Relaxed crystal structures

TaTe5 (Cmcm), relaxed in r2SCAN+rVV10:
{"group": "Cmcm", "cell": {"a": 3.796, "b": 14.273, "c": 13.952}, "sites": [["Ta", "4c", 0, 0.1985, 0.25], ["Te", "4c", 0, 0.8476, 0.25], ["Te", "8f", 0, 0.2984, 0.0669], ["Te", "8f", 0, 0.4166, 0.6499]]}

VS5 (C2/c), relaxed in r2SCAN+rVV10:
{"group": "C2/c", "cell": {"a": 3.397, "b": 12.814, "c": 10.944, "beta": 90.7}, "sites": [["V", "4e", 0, 0.1803, 0.25], ["S", "4e", 0, 0.8155, 0.25], ["S", "8f", 0, 0.4332, 0.8422], ["S", "8f", 0.0789, 0.2845, 0.065]]}

VS5 (C2/c), no spin, relaxed in r2SCAN+rVV10:
{"group": "C2/c", "cell": {"a": 3.293, "b": 12.717, "c": 11.18, "beta": 88.86}, "sites": [["V", "4e", 0, 0.1916, 0.25], ["S", "4e", 0, 0.8269, 0.25], ["S", "8f", -0.0072, 0.4258, 0.84], ["S", "8f", 0.0721, 0.2878, 0.0627]]}

TiS5 (Cmcm), relaxed in r2SCAN+rVV10:
{"group": "Cmcm", "cell": {"a": 3.345, "b": 12.828, "c": 11.356}, "sites": [["Ti", "4c", 0, 0.1801, 0.25], ["S", "4c", 0, 0.8195, 0.25], ["S", "8f", 0, 0.2794, 0.0582], ["S", "8f", 0, 0.4361, 0.6595]]}

TiS5 (Cmcm), relaxed in rev-vdW-DF2:
{"group": "Cmcm", "cell": {"a": 3.35, "b": 12.775, "c": 11.307}, "sites": [["Ti", "4c", 0, 0.1802, 0.25], ["S", "4c", 0, 0.8216, 0.25], ["S", "8f", 0, 0.2809, 0.0595], ["S", "8f", 0, 0.4358, 0.658]]}

MoS5 (Cmcm), relaxed in rev-vdW-DF2:
{"group": "Cmcm", "cell": {"a": 3.272, "b": 12.858, "c": 11.602}, "sites": [["Mo", "4c", 0, 0.2076, 0.25], ["S", "4c", 0, 0.845, 0.25], ["S", "8f", 0, 0.2909, 0.0609], ["S", "8f", 0, 0.4202, 0.6624]]}

WS5 (Cmcm), relaxed in rev-vdW-DF2:
{"group": "Cmcm", "cell": {"a": 3.274, "b": 12.797, "c": 11.673}, "sites": [["W", "4c", 0, 0.2123, 0.25], ["S", "4c", 0, 0.8504, 0.25], ["S", "8f", 0, 0.2933, 0.0607], ["S", "8f", 0, 0.4154, 0.6622]]}

ZrS5 (Cmcm), relaxed in rev-vdW-DF2:
{"group": "Cmcm", "cell": {"a": 3.513, "b": 13.146, "c": 11.538}, "sites": [["Zr", "4c", 0, 0.1723, 0.25], ["S", "4c", 0, 0.8166, 0.25], ["S", "8f", 0, 0.2787, 0.0562], ["S", "8f", 0, 0.4479, 0.6583]]}

NbTe5 (Cmcm), relaxed in r2SCAN+rVV10:
{"group": "Cmcm", "cell": {"a": 3.86, "b": 14.541, "c": 13.795}, "sites": [["Nb", "4c", 0, 0.1968, 0.25], ["Te", "4c", 0, 0.8433, 0.25], ["Te", "8f", 0, 0.2948, 0.0678], ["Te", "8f", 0, 0.4209, 0.6522]]}

NbTe5 (Cmcm), no spin, relaxed in r2SCAN+rVV10:
{"group": "Cmcm", "cell": {"a": 3.824, "b": 14.473, "c": 13.851}, "sites": [["Nb", "4c", 0, 0.1987, 0.25], ["Te", "4c", 0, 0.8457, 0.25], ["Te", "8f", 0, 0.2963, 0.0675], ["Te", "8f", 0, 0.4197, 0.652]]}

TaS5 (Cmcm), relaxed in r2SCAN+rVV10:
{"group": "Cmcm", "cell": {"a": 3.441, "b": 12.704, "c": 11.559}, "sites": [["Ta", "4c", 0, 0.1974, 0.25], ["S", "4c", 0, 0.8356, 0.25], ["S", "8f", 0, 0.2816, 0.0481], ["S", "8f", 0, 0.4271, 0.6612]]}

TaS5 (Cmcm), relaxed in rev-vdW-DF2:
{"group": "Cmcm", "cell": {"a": 3.415, "b": 12.799, "c": 11.491}, "sites": [["Ta", "4c", 0, 0.1941, 0.25], ["S", "4c", 0, 0.8345, 0.25], ["S", "8f", 0, 0.2839, 0.0541], ["S", "8f", 0, 0.4301, 0.6597]]}

NbS5 (Cmcm), relaxed in r2SCAN+rVV10:
{"group": "Cmcm", "cell": {"a": 3.405, "b": 12.962, "c": 11.491}, "sites": [["Nb", "4c", 0, 0.1908, 0.25], ["S", "4c", 0, 0.8296, 0.25], ["S", "8f", 0, 0.2809, 0.052], ["S", "8f", 0, 0.4332, 0.6615]]}
